Relaxed structures from a DFT study of Zr on Al's site at the intrinsic stacking fault on (111) in AlP (F-43m)

They can include metastable forms, forms that only their symmetry keeps from distorting, and reference structures, such as a clean host or a free molecule. Many lattices were held, and may come from another functional. Learned potentials proposed many of the starting structures, and made any amorphous part.

A periodic cell with the fault and a point defect at one site (95 Al, 96 P and 1 Zr atoms, charge +1), relaxed in r2SCAN:
192
Lattice="11.6084 -6.7021 0 0 13.4042 0 0 0 25.2968" pbc="T T T"
Al 9.66 -3.292 0.003
Al 3.927 -0.017 0.003
Al 9.631 3.31 0.003
Al 1.949 3.41 0.003
Al 7.682 6.686 0.003
Al 1.979 10.012 0.003
P 5.802 -3.349 2.361
P 9.668 -3.345 2.366
P 3.875 0.003 2.366
P 7.738 0.002 2.362
P 9.672 3.346 2.366
P 1.939 3.357 2.366
P 5.805 3.353 2.361
P -0.001 6.702 2.361
P 3.869 6.703 2.362
P 7.732 6.705 2.366
P 1.936 10.048 2.366
P 0 0.001 2.508
Al 7.732 -4.463 3.162
Al 1.981 -1.142 3.197
Al 5.811 -1.118 3.162
Al 9.672 -1.108 3.162
Al 3.875 2.239 3.162
Al 7.732 2.231 3.162
Al 0 2.289 3.197
Al 1.935 5.594 3.162
Al 5.796 5.584 3.162
Al 9.627 5.56 3.197
Al -0.001 8.93 3.162
Al 3.875 8.933 3.162
P 7.737 -4.465 5.523
P 1.943 -1.12 5.549
P 5.804 -1.116 5.525
P 9.672 -1.114 5.525
P -0.001 2.246 5.549
P 3.87 2.237 5.523
P 7.737 2.235 5.525
P 1.934 5.589 5.525
P 5.802 5.587 5.525
P 9.664 5.582 5.549
P -0.001 8.937 5.523
P 3.87 8.937 5.525
Al 9.667 -5.58 6.322
Al 3.88 -2.239 6.329
Al 7.739 -2.231 6.317
Al 1.939 1.122 6.322
Al 5.803 1.118 6.317
Al 9.671 1.12 6.317
Al -0.001 4.483 6.329
Al 3.867 4.471 6.317
Al 7.726 4.463 6.329
Al 1.935 7.822 6.317
Al 5.803 7.82 6.317
Al -0.001 11.166 6.322
P 9.672 -5.583 8.684
P 3.871 -2.234 8.689
P 7.738 -2.232 8.68
P 1.934 1.119 8.684
P 5.803 1.118 8.681
P 9.672 1.119 8.681
P -0.001 4.473 8.689
P 3.868 4.47 8.681
P 7.735 4.468 8.689
P 1.934 7.821 8.681
P 5.803 7.821 8.681
P -0.001 11.171 8.684
Al 5.806 -3.351 9.479
Al 9.672 -3.348 9.478
Al -0.001 0.002 9.476
Al 3.87 0.002 9.478
Al 7.738 0.002 9.475
Al 1.934 3.354 9.478
Al 5.8 3.351 9.479
Al 9.672 3.352 9.478
Al -0.001 6.708 9.479
Al 3.868 6.704 9.475
Al 7.737 6.704 9.478
Al 1.934 10.054 9.478
P 9.673 -3.35 11.85
P -0.001 0.001 11.849
P 3.869 0.001 11.85
P 7.738 0.001 11.848
P 1.935 3.352 11.85
P 9.673 3.352 11.85
P 3.869 6.703 11.848
P 7.738 6.703 11.85
P 1.934 10.054 11.85
P 5.805 -3.351 11.851
P 5.803 3.351 11.851
P -0.001 6.704 11.851
Al 9.673 -5.584 12.64
Al 3.869 -2.233 12.638
Al 7.739 -2.233 12.64
Al 1.934 1.118 12.64
Al 5.804 1.117 12.64
Al 9.672 1.118 12.64
Al -0.001 4.469 12.638
Al 3.868 4.47 12.64
Al 7.738 4.469 12.638
Al 1.935 7.82 12.64
Al 5.803 7.819 12.64
Al -0.001 11.171 12.64
P 9.674 -5.585 15.016
P 3.869 -2.233 15.013
P 7.739 -2.233 15.016
P 1.935 1.117 15.016
P 5.805 1.117 15.016
P 9.674 1.117 15.016
P 0 4.467 15.013
P 3.87 4.469 15.016
P 7.74 4.469 15.013
P 1.936 7.819 15.016
P 5.804 7.819 15.016
P 0 11.17 15.016
Al 9.674 -3.351 15.795
Al 5.803 -3.35 15.793
Al 0 0 15.796
Al 3.87 0 15.795
Al 7.739 0 15.798
Al 1.935 3.352 15.795
Al 5.806 3.352 15.794
Al 9.674 3.351 15.795
Al 0 6.7 15.794
Al 3.87 6.702 15.798
Al 7.739 6.702 15.795
Al 1.935 10.053 15.795
P 9.673 -3.351 18.168
P 5.8 -3.349 18.165
P 0.001 -0.001 18.171
P 3.872 0 18.168
P 7.74 0 18.171
P 9.675 3.349 18.168
P 1.937 3.351 18.168
P 5.81 3.354 18.165
P 0.001 6.696 18.165
P 3.87 6.702 18.171
P 7.739 6.702 18.168
P 1.936 10.051 18.168
Al 7.734 -4.465 18.939
Al 1.938 -1.119 18.944
Al 0.001 2.236 18.944
Al 3.876 2.237 18.939
Al 9.672 5.583 18.944
Al 0.001 8.929 18.939
Al 5.805 -1.117 18.951
Al 9.674 -1.118 18.951
Al 7.74 2.233 18.952
Al 1.936 5.584 18.952
Al 5.805 5.585 18.952
Al 3.87 8.935 18.951
P 7.724 -4.459 21.312
P 1.941 -1.12 21.324
P 5.805 -1.116 21.327
P 9.674 -1.118 21.327
P 0.001 2.24 21.324
P 3.887 2.243 21.313
P 7.741 2.234 21.327
P 1.936 5.584 21.327
P 5.806 5.586 21.327
P 9.669 5.582 21.324
P 0.001 8.917 21.313
P 3.869 8.935 21.327
Al 9.659 -5.576 22.055
Al 3.877 -2.238 22.112
Al 7.739 -2.229 22.113
Al 1.951 1.126 22.056
Al 5.81 1.115 22.112
Al 9.671 1.114 22.112
Al 0.001 4.476 22.113
Al 3.871 4.473 22.112
Al 7.733 4.464 22.113
Al 1.939 7.816 22.112
Al 5.801 7.817 22.113
Al 0.001 11.152 22.056
P 9.56 -5.519 24.444
P 2.05 1.184 24.445
P 0.001 11.038 24.445
P 3.874 -2.236 24.489
P 7.725 -2.221 24.488
P 5.822 1.124 24.488
P 9.671 1.099 24.488
P 0 4.473 24.489
P 3.884 4.481 24.488
P 7.735 4.466 24.489
P 1.938 7.801 24.488
P 5.787 7.826 24.488
Al 5.807 -3.352 25.291
Zr 0.001 0 25.291
Al 7.739 0.001 25.292
Al 5.802 3.351 25.292
Al 0 6.705 25.291
Al 3.87 6.703 25.292
